Relaxed structures: R-3m HgIn(01-12) on Pm-3m Fe4N(100)

3 cells of HgIn(01-12) on 4 of Fe4N(100), with [2-1-10] along [010]; the film is strained by +4.9% and +3.2% in the plane and −4.3% along its normal. The learned potential PET-MAD placed the film on the substrate, for up to three pairs of terminations. DFT then relaxed up to 6 Å on each side of the interface, with the rest of the substrate held and the rest of the film rigid, and the same atoms of each slab alone.

The interface (64 Fe, 15 Hg, 15 In and 16 N atoms), relaxed in r2SCAN+rVV10:
110
Lattice="3.7894 0 0 0 15.1576 0 0 0 40.32" pbc="T T F"
Fe 1.895 0 7.11
Fe 0 1.895 7.11
N 1.895 1.895 7.11
Fe 1.895 3.789 7.11
Fe 0 5.684 7.11
N 1.895 5.684 7.11
Fe 1.895 7.579 7.11
Fe 0 9.473 7.11
N 1.895 9.473 7.11
Fe 1.895 11.368 7.11
Fe 0 13.263 7.11
N 1.895 13.263 7.11
Fe 0 0 9.004
Fe 1.895 1.895 9.004
Fe 0 3.789 9.004
Fe 1.895 5.684 9.004
Fe 0 7.579 9.004
Fe 1.895 9.473 9.004
Fe 0 11.368 9.004
Fe 1.895 13.263 9.004
Fe 1.895 0 10.899
Fe 0 1.895 10.899
N 1.895 1.895 10.899
Fe 1.895 3.789 10.899
Fe 0 5.684 10.899
N 1.895 5.684 10.899
Fe 1.895 7.579 10.899
Fe 0 9.473 10.899
N 1.895 9.473 10.899
Fe 1.895 11.368 10.899
Fe 0 13.263 10.899
N 1.895 13.263 10.899
Fe 0 0 12.794
Fe 1.895 1.895 12.794
Fe 0 3.789 12.794
Fe 1.895 5.684 12.794
Fe 0 7.579 12.794
Fe 1.895 9.473 12.794
Fe 0 11.368 12.794
Fe 1.895 13.263 12.794
Fe 1.895 0 14.688
Fe 0 1.895 14.688
N 1.895 1.895 14.688
Fe 1.895 3.789 14.688
Fe 0 5.684 14.688
N 1.895 5.684 14.688
Fe 1.895 7.579 14.688
Fe 0 9.473 14.688
N 1.895 9.473 14.688
Fe 1.895 11.368 14.688
Fe 0 13.263 14.688
N 1.895 13.263 14.688
Fe 1.947 1.893 16.57
Fe 0.066 3.801 16.57
Fe 1.959 5.69 16.586
Fe 0.061 7.577 16.573
Fe 1.943 9.477 16.566
Fe 0.024 11.387 16.591
Fe 1.906 13.282 16.584
Fe 0.028 15.154 16.596
N 2.019 1.911 18.442
Fe 2.047 3.826 18.407
Fe 2.058 7.586 18.416
Fe 0.142 9.489 18.43
N 2.033 9.499 18.434
Fe 1.962 11.391 18.447
Fe 1.964 0.017 18.477
Fe 0.126 1.915 18.459
Fe 0.17 5.703 18.465
N 2.063 5.705 18.5
Fe 0.039 13.279 18.509
N 1.934 13.283 18.487
Fe 0.08 11.493 20.194
Fe 0.05 15.066 20.187
Fe 2.084 2.188 20.307
Fe 0.202 3.847 20.317
Fe 0.226 7.593 20.322
Fe 2.137 9.281 20.302
Fe 2.215 5.725 20.44
Fe 1.945 13.266 20.451
Hg 1.881 0.485 22.304
Hg 1.906 10.979 22.33
Hg 0.312 5.722 22.439
In 2.18 7.99 22.53
In 0.035 13.308 22.477
In 2.208 3.45 22.555
Hg 3.007 2.217 25.041
In 1.202 9.838 25.008
In 1.025 14.904 25.038
In 1.084 4.797 25.113
Hg 3.11 7.349 25.131
Hg 3.099 12.307 25.072
In 2.973 0.858 27.658
Hg 1.079 3.384 27.658
In 2.973 5.911 27.658
Hg 1.079 8.437 27.658
In 2.973 10.963 27.658
Hg 1.079 13.49 27.658
In 1.073 1.89 30.234
In 1.073 6.942 30.234
In 1.073 11.995 30.234
Hg 2.954 4.444 30.278
Hg 2.954 9.497 30.278
Hg 2.954 14.55 30.278
In 2.938 2.715 32.812
In 2.938 7.768 32.812
In 2.938 12.82 32.812
Hg 1.04 0.169 33.073
Hg 1.04 5.221 33.073
Hg 1.04 10.274 33.073

The strained slab of R-3m HgIn(01-12) alone (15 Hg and 15 In atoms), relaxed in r2SCAN+rVV10:
30
Lattice="3.7894 0 0 0 15.1576 0 0 0 24" pbc="T T F"
Hg 0.712 1.958 6.583
Hg 0.67 7.011 6.574
Hg 0.685 12.062 6.582
In 2.64 4.425 6.885
In 2.56 9.478 6.875
In 2.611 14.53 6.881
Hg 2.635 2.527 9.413
Hg 2.619 7.577 9.409
Hg 2.606 12.626 9.409
In 0.742 0.007 9.461
In 0.769 5.066 9.462
In 0.703 10.107 9.457
In 2.935 1.07 12.065
Hg 1.041 3.596 12.065
In 2.935 6.122 12.065
Hg 1.041 8.649 12.065
In 2.935 11.175 12.065
Hg 1.041 13.701 12.065
In 1.035 2.101 14.641
In 1.035 7.154 14.641
In 1.035 12.206 14.641
Hg 2.916 4.656 14.686
Hg 2.916 9.709 14.686
Hg 2.916 14.761 14.686
In 2.901 2.927 17.219
In 2.901 7.98 17.219
In 2.901 13.032 17.219
Hg 1.002 0.38 17.481
Hg 1.002 5.433 17.481
Hg 1.002 10.485 17.481

The interface (64 Fe, 15 Hg, 15 In and 16 N atoms), relaxed in r2SCAN+rVV10:
110
Lattice="3.7894 0 0 0 15.1576 0 0 0 40.32" pbc="T T F"
Fe 0 0 6.974
Fe 1.895 1.895 6.974
Fe 0 3.789 6.974
Fe 1.895 5.684 6.974
Fe 0 7.579 6.974
Fe 1.895 9.473 6.974
Fe 0 11.368 6.974
Fe 1.895 13.263 6.974
Fe 1.895 0 8.869
Fe 0 1.895 8.869
N 1.895 1.895 8.869
Fe 1.895 3.789 8.869
Fe 0 5.684 8.869
N 1.895 5.684 8.869
Fe 1.895 7.579 8.869
Fe 0 9.473 8.869
N 1.895 9.473 8.869
Fe 1.895 11.368 8.869
Fe 0 13.263 8.869
N 1.895 13.263 8.869
Fe 0 0 10.763
Fe 1.895 1.895 10.763
Fe 0 3.789 10.763
Fe 1.895 5.684 10.763
Fe 0 7.579 10.763
Fe 1.895 9.473 10.763
Fe 0 11.368 10.763
Fe 1.895 13.263 10.763
Fe 1.895 0 12.658
Fe 0 1.895 12.658
N 1.895 1.895 12.658
Fe 1.895 3.789 12.658
Fe 0 5.684 12.658
N 1.895 5.684 12.658
Fe 1.895 7.579 12.658
Fe 0 9.473 12.658
N 1.895 9.473 12.658
Fe 1.895 11.368 12.658
Fe 0 13.263 12.658
N 1.895 13.263 12.658
Fe 0 0 14.553
Fe 1.895 1.895 14.553
Fe 0 3.789 14.553
Fe 1.895 5.684 14.553
Fe 0 7.579 14.553
Fe 1.895 9.473 14.553
Fe 0 11.368 14.553
Fe 1.895 13.263 14.553
N 1.856 1.887 16.446
Fe 3.75 1.885 16.435
Fe 1.857 3.776 16.433
N 1.886 5.67 16.448
Fe 3.781 5.667 16.437
Fe 1.918 7.566 16.434
Fe 0.053 9.46 16.447
N 1.947 9.463 16.44
Fe 1.951 11.364 16.439
Fe 0.031 13.274 16.438
N 1.925 13.262 16.448
Fe 1.886 15.155 16.433
Fe 1.772 1.86 18.341
Fe 3.693 3.752 18.338
Fe 1.863 5.652 18.346
Fe 0.073 7.524 18.319
Fe 2.068 9.431 18.324
Fe 0.149 11.388 18.294
Fe 1.976 13.303 18.344
Fe 3.761 0.006 18.356
Fe 0.284 9.445 19.994
Fe 2.166 11.387 20.071
Fe 3.556 1.864 20.165
Fe 1.688 3.768 20.194
Fe 3.73 5.653 20.174
Fe 2.035 7.536 20.19
Fe 0.131 13.288 20.195
N 1.665 1.873 20.267
N 1.838 5.655 20.27
N 2.175 9.463 20.293
N 2.019 13.264 20.269
Fe 1.823 15.142 20.26
In 3.717 4.137 22.482
Hg 0.146 7.133 22.539
Hg 0.134 11.753 22.505
In 3.724 14.848 22.477
In 2.032 9.421 22.748
Hg 1.882 1.993 23.125
In 1.256 6.059 25.215
Hg 2.872 13.468 25.163
In 1.076 11.084 25.377
In 0.79 0.745 25.463
Hg 3.184 3.636 25.48
Hg 3.089 8.572 25.475
In 3.226 2.036 28.021
Hg 1.331 4.562 28.021
In 3.226 7.089 28.021
Hg 1.331 9.615 28.021
In 3.226 12.141 28.021
Hg 1.331 14.667 28.021
Hg 3.207 0.57 30.642
In 1.325 3.068 30.597
Hg 3.207 5.622 30.642
In 1.325 8.12 30.597
Hg 3.207 10.675 30.642
In 1.325 13.173 30.597
In 3.191 3.893 33.175
In 3.191 8.946 33.175
In 3.191 13.998 33.175
Hg 1.293 1.347 33.437
Hg 1.293 6.399 33.437
Hg 1.293 11.452 33.437
